Relaxed surfaces of Mo3Se4 (R-3)

Miller indices refer to the conventional cell with roughly a = 9.5 Å, c = 11.2 Å. A slab's termination, or an adsorbate's site, needn't be the most stable one. Unless it was free, the lattice is the bulk crystal's, which may come from another functional.

A (10-11) slab with O added as an adsorbate (12 Mo, 1 O and 16 Se atoms), relaxed in RPBE with the first 18 atoms held:
29
Lattice="6.9156 0 0 -0.2346 6.9116 0 0 0 26.6504" pbc="T T F"
Se 4.679 2.431 6.043
Se 1.257 1.316 6.668
Mo 2.52 3.493 6.884
Se 3.786 5.731 7.032
Se 0.407 4.693 7.758
Mo 3.436 1.299 8.048
Mo 4.828 3.643 8.308
Mo 1.212 2.485 8.958
Mo 2.573 4.859 9.206
Se 5.62 1.462 9.437
Se 2.266 0.434 10.216
Mo 3.52 2.684 10.468
Se 4.776 4.921 10.518
Se 1.264 3.78 11.182
Se 4.478 2.16 12.968
Se 0.967 1.02 13.633
Mo 2.222 3.256 13.682
Se 3.476 5.506 13.935
Se 0.14 4.433 14.725
Mo 3.182 1.109 14.971
Mo 4.504 3.415 15.223
Mo 1.028 2.264 15.899
Mo 2.35 4.531 16.144
Se 5.358 1.225 16.4
Se 2.003 0.203 17.14
Se 4.5 4.47 17.546
Mo 3.52 2.148 17.991
Se 1.265 3.417 18.18
O 3.979 1.7 19.557

A (10-11) slab (12 Mo and 16 Se atoms), relaxed in RPBE with the first 18 atoms held:
28
Lattice="6.9156 0 0 -0.2346 6.9116 0 0 0 26.6504" pbc="T T F"
Se 4.679 2.431 6.043
Se 1.257 1.316 6.668
Mo 2.52 3.493 6.884
Se 3.786 5.731 7.032
Se 0.407 4.693 7.758
Mo 3.436 1.299 8.048
Mo 4.828 3.643 8.308
Mo 1.212 2.485 8.958
Mo 2.573 4.859 9.206
Se 5.62 1.462 9.437
Se 2.266 0.434 10.216
Mo 3.52 2.684 10.468
Se 4.776 4.921 10.518
Se 1.264 3.78 11.182
Se 4.478 2.16 12.968
Se 0.967 1.02 13.633
Mo 2.222 3.256 13.682
Se 3.476 5.506 13.935
Se 0.123 4.479 14.714
Mo 3.169 1.078 14.943
Mo 4.53 3.456 15.192
Mo 0.914 2.297 15.842
Mo 2.307 4.64 16.104
Se 5.337 1.248 16.389
Se 1.961 0.208 17.119
Mo 3.222 2.448 17.268
Se 4.489 4.621 17.483
Se 1.063 3.507 18.109
